Relaxed crystal structures

Zr2GeN4 (Pbam), relaxed in r2SCAN:
{"group": "Pbam", "cell": {"a": 5.453, "b": 8.967, "c": 3.18}, "sites": [["Ge", "2a", 0, 0, 0], ["Zr", "4h", 0.082, 0.3255, 0.5], ["N", "4h", 0.244, 0.0496, 0.5], ["N", "4g", 0.3737, 0.3, 0]]}

Zr2GeN4 (P-4m2), relaxed in r2SCAN:
{"group": "P-4m2", "cell": {"a": 3.128, "c": 8.923}, "sites": [["Ge", "1a", 0, 0, 0], ["N", "2g", 0, 0.5, 0.1151], ["Zr", "2g", 0, 0.5, 0.3472], ["N", "2g", 0, 0.5, 0.6196]]}

Zr2GeN4 (Cmmm), relaxed in r2SCAN:
{"group": "Cmmm", "cell": {"a": 17.758, "b": 6.158, "c": 3.189}, "sites": [["Zr", "4g", 0.1507, 0, 0], ["Zr", "4j", 0, 0.2559, 0.5], ["Ge", "4h", 0.3235, 0, 0.5], ["N", "2a", 0, 0, 0], ["N", "2b", 0.5, 0, 0], ["N", "4g", 0.2676, 0, 0], ["N", "8q", 0.1252, 0.234, 0.5]]}

Zr2GeN4 (Imma), relaxed in r2SCAN:
{"group": "Imma", "cell": {"a": 6.224, "b": 12.597, "c": 8.904}, "sites": [["Zr", "4a", 0, 0, 0], ["Zr", "4e", 0, 0.25, 0.9514], ["Zr", "8g", 0.25, 0.1244, 0.25], ["Ge", "8h", 0, 0.121, 0.6147], ["N", "4e", 0, 0.25, 0.2261], ["N", "4e", 0, 0.25, 0.7194], ["N", "8h", 0, 1.0022, 0.2526], ["N", "16j", 0.2442, 0.1236, 1.0004]]}

Zr2GeN4 (Pnma), relaxed in r2SCAN:
{"group": "Pnma", "cell": {"a": 9.498, "b": 3.083, "c": 10.694}, "sites": [["Zr", "4c", 0.7551, 0.25, 0.6532], ["Zr", "4c", 0.4083, 0.25, 0.1102], ["Ge", "4c", 0.4401, 0.25, 0.6136], ["N", "4c", 0.1943, 0.25, 0.1826], ["N", "4c", 0.1323, 0.25, 0.4617], ["N", "4c", 0.5432, 0.25, 0.7664], ["N", "4c", 0.4061, 0.25, 0.4362]]}

Zr2GeN4 (P2/m), relaxed in r2SCAN:
{"group": "P2/m", "cell": {"a": 5.511, "b": 3.218, "c": 20.42, "beta": 96.88}, "sites": [["Zr", "1a", 0, 0, 0], ["Zr", "1e", 0.5, 0.5, 0], ["N", "2m", 0.3688, 0, 0.0574], ["N", "2n", 0.847, 0.5, 0.0639], ["Zr", "2m", 0.7013, 0, 0.1304], ["N", "2m", 0.0145, 0, 0.2073], ["N", "2n", 0.5616, 0.5, 0.1933], ["Zr", "2m", 0.3779, 0, 0.2525], ["Zr", "2n", 0.8948, 0.5, 0.2663], ["N", "2m", 0.7354, 0, 0.3191], ["N", "2n", 0.2661, 0.5, 0.3141], ["Ge", "2m", 0.7908, 0, 0.4096], ["Ge", "2n", 0.2987, 0.5, 0.4072], ["N", "2m", 0.1405, 0, 0.4319], ["N", "2n", 0.6402, 0.5, 0.4366]]}

Zr2GeN4 (Pnma), relaxed in r2SCAN:
{"group": "Pnma", "cell": {"a": 10.852, "b": 6.425, "c": 5.127}, "sites": [["Zr", "4a", 0, 0, 0], ["Zr", "4c", 0.2802, 0.25, 0.9843], ["Ge", "4c", 0.0971, 0.25, 0.4327], ["N", "4c", 0.0912, 0.25, 0.7838], ["N", "4c", 0.4398, 0.25, 0.236], ["N", "8d", 0.1668, 0.0227, 0.2589]]}

Zr2GeN4 (I-42d), relaxed in r2SCAN:
{"group": "I-42d", "cell": {"a": 7.387, "c": 6.723}, "sites": [["Ge", "4a", 0, 0, 0], ["Zr", "8d", 0.7004, 0.25, 0.125], ["N", "16e", 0.0361, 0.7204, 0.3763]]}

Zr2GeN4 (P42/nmc), relaxed in r2SCAN:
{"group": "P4_2/nmc", "origin": 1, "cell": {"a": 6.274, "c": 17.74}, "sites": [["Zr", "8f", 0.2533, 0.2533, 0], ["Zr", "4c", 0, 0, 0.1502], ["Zr", "4d", 0, 0.5, 0.1475], ["Ge", "8g", 0, 0.2513, 0.3231], ["N", "2a", 0, 0, 0], ["N", "2b", 0, 0, 0.5], ["N", "4d", 0, 0.5, 0.0081], ["N", "4c", 0, 0, 0.267], ["N", "4d", 0, 0.5, 0.2658], ["N", "16h", 0.2371, 0.2478, 0.1251]]}

Zr2GeN4 (Pmma), relaxed in HSE06:
{"group": "Pmma", "cell": {"a": 6.133, "b": 3.179, "c": 8.863}, "sites": [["Ge", "2f", 0.25, 0.5, 0.1427], ["Zr", "2e", 0.25, 0, 0.7967], ["Zr", "2d", 0, 0.5, 0.5], ["N", "2e", 0.25, 0, 0.0314], ["N", "4j", 0.5116, 0.5, 0.2513], ["N", "2e", 0.25, 0, 0.5156]]}

Zr2GeN4 (Pnma), relaxed in HSE06:
{"group": "Pnma", "cell": {"a": 10.817, "b": 6.403, "c": 5.111}, "sites": [["Zr", "4a", 0, 0, 0], ["Zr", "4c", 0.2798, 0.25, 0.9853], ["Ge", "4c", 0.0969, 0.25, 0.4329], ["N", "4c", 0.0913, 0.25, 0.7848], ["N", "4c", 0.4398, 0.25, 0.2364], ["N", "8d", 0.1667, 0.0226, 0.2588]]}

Zr2GeN4 (P21/m), relaxed in r2SCAN:
{"group": "P2_1/m", "cell": {"a": 8.712, "b": 3.235, "c": 13.175, "beta": 106.09}, "sites": [["Zr", "2e", 0.0066, 0.25, 0.2877], ["Zr", "2e", 0.1729, 0.25, 0.5493], ["Zr", "2e", 0.6246, 0.25, 0.6012], ["Zr", "2e", 0.7802, 0.25, 0.8484], ["Ge", "2e", 0.2321, 0.25, 0.9184], ["Ge", "2e", 0.5948, 0.25, 0.2306], ["N", "2e", 0.0263, 0.25, 0.8229], ["N", "2e", 0.22, 0.25, 0.0523], ["N", "2e", 0.2488, 0.25, 0.2835], ["N", "2e", 0.3832, 0.25, 0.5089], ["N", "2e", 0.5139, 0.25, 0.7575], ["N", "2e", 0.6746, 0.25, 0.1129], ["N", "2e", 0.7832, 0.25, 0.3404], ["N", "2e", 0.9184, 0.25, 0.5773]]}

Zr2SiN4 (P21/m), relaxed in r2SCAN:
{"group": "P2_1/m", "cell": {"a": 8.633, "b": 3.185, "c": 13.151, "beta": 107.26}, "sites": [["Zr", "2e", 0.0043, 0.25, 0.2784], ["Zr", "2e", 0.173, 0.25, 0.5551], ["Zr", "2e", 0.6374, 0.25, 0.594], ["Zr", "2e", 0.753, 0.25, 0.8486], ["Si", "2e", 0.205, 0.25, 0.917], ["Si", "2e", 0.6168, 0.25, 0.2174], ["N", "2e", 0.0091, 0.25, 0.8291], ["N", "2e", 0.2188, 0.25, 0.0471], ["N", "2e", 0.2653, 0.25, 0.286], ["N", "2e", 0.3868, 0.25, 0.5205], ["N", "2e", 0.482, 0.25, 0.7877], ["N", "2e", 0.722, 0.25, 0.1207], ["N", "2e", 0.7847, 0.25, 0.3326], ["N", "2e", 0.9118, 0.25, 0.5769]]}
